Relaxed point defects in GeO2 (I-42d)

Each is one defect in a periodic cell, named by the atoms that it adds and removes. Nearby atoms may have rearranged, and its site needn't be the most stable one. Unless it was free, the lattice is the bulk crystal's, which may come from another functional.

Ga in place of one Ge atom (GaGe15O32, charge +1), loosely relaxed in r2SCAN:
48
Lattice="-10.1078 0 0 0 -10.1078 0 -5.0539 -5.0539 7.522" pbc="T T T"
Ge -10.113 -5.052 0.19
Ge -5.054 -5.052 0.212
O -4.232 -8.841 0.909
O -5.849 -1.259 0.89
O -10.568 -10.718 0.982
O -9.661 -9.501 0.998
O -0.741 -6.491 0.973
O -9.382 -3.614 0.978
O -5.871 -6.336 1.11
O -4.233 -3.775 1.117
Ge -10.246 -7.878 1.885
Ge -5.026 -7.647 1.936
Ge -5.079 -2.457 1.93
Ge -9.988 -2.223 1.881
O -8.753 -7.277 2.541
O -11.467 -2.838 2.561
O -3.913 -11.662 2.908
O -8.747 -11.612 2.864
O -11.485 -8.596 2.871
O -6.199 -8.555 2.9
O -3.769 -6.843 2.873
O -6.35 -3.251 2.855
Ge -2.554 -12.396 3.745
Ge -7.559 -7.815 3.731
Ge -7.602 -12.589 3.812
Ge -12.622 -7.615 3.826
O -11.606 -6.284 4.425
O -8.596 -3.817 4.432
O -6.941 -6.365 4.529
O -3.162 -3.734 4.561
O -11.872 -11.249 4.81
O -8.349 -8.952 4.805
O -6.824 -11.475 4.922
O -13.4 -8.73 4.935
Ge -7.776 -5.062 5.383
Ge -12.403 -5.036 5.39
Ge -7.604 -10.182 5.833
Ge -12.617 -10.024 5.843
O -13.709 -5.933 6.183
O -6.461 -4.161 6.155
O -11.298 -14.352 6.498
O -8.862 -5.85 6.514
Ga -5.029 -5.035 6.638
O -8.879 -10.933 6.778
O -13.862 -10.841 6.789
O -6.356 -9.37 6.779
O -11.338 -9.274 6.783
Ge -10.086 -5.048 7.502

Ga in place of one Ge atom (GaGe15O32, atomic moments summing to 0.8 μB), relaxed in r2SCAN:
48
Lattice="-10.1078 0 0 0 -10.1078 0 -5.0539 -5.0539 7.522" pbc="T T T"
Ge -10.102 -5.049 0.016
Ge -5.049 -5.048 0.058
O -4.272 -8.838 0.936
O -0.763 -6.36 0.914
O -9.337 -3.742 0.924
O -5.836 -1.264 0.933
O -9.399 -9.016 1.041
O -5.874 -6.311 0.974
O -4.23 -3.789 0.983
O -0.718 -1.101 1.035
Ge -10.157 -7.638 1.896
Ge -5.077 -7.594 1.888
Ge -10.053 -2.461 1.9
Ge -5.027 -2.502 1.89
O -8.768 -11.794 2.808
O -3.77 -11.776 2.804
O -11.443 -8.408 2.805
O -6.331 -8.426 2.807
O -8.853 -6.874 2.798
O -3.832 -6.785 2.836
O -6.27 -3.311 2.839
O -11.353 -3.228 2.807
Ge -12.616 -12.551 3.762
Ge -7.597 -7.657 3.762
Ge -2.54 -7.543 3.763
Ge -7.564 -2.556 3.763
O -11.753 -6.232 4.531
O -8.459 -3.87 4.528
O -11.825 -11.286 4.701
O -8.385 -8.926 4.698
O -6.835 -6.38 4.698
O -3.273 -3.722 4.694
O -6.797 -11.447 4.783
O -3.304 -8.764 4.778
Ge -7.639 -5.055 5.556
Ge -12.577 -5.045 5.555
Ge -7.594 -10.159 5.68
Ge -12.612 -10.047 5.681
O -6.393 -14.291 6.408
O -13.82 -5.921 6.406
O -11.355 -14.359 6.555
O -13.869 -10.869 6.608
O -8.854 -10.922 6.645
O -11.346 -9.282 6.636
O -6.33 -9.337 6.599
O -8.865 -5.845 6.554
Ga -5.056 -5.059 7.218
Ge -10.109 -5.049 7.511

Ga in place of one Ge atom (GaGe39O80, charge -1), relaxed in r2SCAN:
120
Lattice="10.1078 5.0539 -7.522 -5.0539 10.1078 -7.522 10.1078 5.0539 7.522" pbc="T T T"
O 6.293 13.422 -12.224
Ge 2.541 12.623 -11.291
Ge 7.553 12.632 -11.302
O 8.359 13.887 -10.351
O 1.732 11.374 -10.336
O 6.789 11.368 -10.338
O 3.317 13.889 -10.336
Ge 2.524 10.11 -9.402
Ge 7.586 10.106 -9.405
Ge 7.581 15.159 -9.415
O 1.274 9.311 -8.453
O 6.32 9.317 -8.462
O -1.243 10.897 -8.504
O 3.791 10.897 -8.462
O 8.848 10.892 -8.459
O 6.319 14.373 -8.463
O 11.373 14.374 -8.465
O 8.843 15.947 -8.467
Ga -5.048 10.108 -7.525
Ge -0.009 10.111 -7.54
Ge 5.057 10.108 -7.522
Ge 10.105 10.094 -7.508
Ge 10.108 15.163 -7.524
O 5.845 6.314 -6.583
O 10.988 6.338 -6.556
O -0.789 8.847 -6.588
O 4.268 8.842 -6.582
O 0.785 11.366 -6.585
O 5.841 11.371 -6.578
O 10.904 11.375 -6.59
O 4.266 13.895 -6.584
O 9.32 13.896 -6.587
O 10.899 16.425 -6.583
O 14.285 18.924 -6.573
O 9.32 8.854 -6.55
Ge 10.15 7.553 -5.666
Ge 15.119 17.716 -5.67
Ge -0.006 7.587 -5.644
Ge 5.061 7.576 -5.643
Ge -0.002 12.63 -5.642
Ge 5.053 12.635 -5.632
Ge 10.106 12.629 -5.645
O 6.316 3.313 -4.688
O -1.267 6.795 -4.703
O 3.792 6.792 -4.702
O 8.868 6.795 -4.699
O 1.262 8.371 -4.701
O 6.32 8.369 -4.7
O 11.353 8.408 -4.665
O -1.26 11.85 -4.688
O 8.841 11.837 -4.712
O 13.899 11.845 -4.704
O 3.782 11.855 -4.695
O 6.326 13.425 -4.709
O 11.373 13.423 -4.706
O 8.848 16.898 -4.711
O 13.917 16.864 -4.668
Ge 2.526 7.58 -3.762
Ge 7.607 7.584 -3.777
Ge 12.622 7.593 -3.769
Ge 7.594 12.647 -3.756
Ge 12.635 12.634 -3.762
Ge 2.524 12.66 -3.747
O 16.865 11.352 -2.859
O 8.411 13.914 -2.859
O -1.741 3.793 -2.836
O 3.315 3.786 -2.821
O 1.737 6.315 -2.824
O 6.801 6.326 -2.83
O 11.844 6.324 -2.817
O 3.316 8.843 -2.82
O 8.373 8.845 -2.811
O 13.432 8.838 -2.81
O 1.74 11.373 -2.824
O 6.797 11.368 -2.838
O 11.847 11.37 -2.82
O 3.314 13.919 -2.823
O 13.425 13.896 -2.818
Ge 2.522 5.047 -1.88
Ge 7.581 5.056 -1.892
Ge 2.533 10.114 -1.88
Ge 7.577 10.111 -1.882
Ge 12.642 10.105 -1.88
Ge 17.72 10.15 -1.857
Ge 7.56 15.12 -1.86
O 16.418 9.323 -0.974
O 18.936 10.988 -0.967
O 6.352 14.284 -0.959
O 1.261 4.263 -0.938
O 6.32 4.268 -0.944
O 3.789 5.841 -0.943
O 8.843 5.843 -0.941
O 6.315 9.324 -0.937
O 11.374 9.32 -0.938
O 3.794 10.898 -0.938
O 8.844 10.899 -0.94
O 13.894 10.905 -0.934
Ge 5.054 5.052 -0.002
Ge 10.108 5.054 -0.001
Ge 5.057 10.119 0.015
Ge 10.107 10.108 0
Ge 15.176 10.106 -0.017
O 4.263 3.787 0.936
O 5.843 6.315 0.939
O 10.897 6.317 0.94
O 4.257 8.835 0.928
O 9.323 8.841 0.94
O 14.379 8.847 0.932
O 10.895 11.372 0.943
O 5.841 11.354 0.979
Ge 5.057 7.585 1.878
Ge 10.111 7.58 1.89
Ge 15.166 7.586 1.879
O 6.315 3.319 2.812
O 8.838 6.791 2.813
O 6.322 8.377 2.81
O 11.382 8.361 2.826
Ge 7.57 7.568 3.766
Ge 12.639 7.555 3.775
O 11.852 6.292 4.695
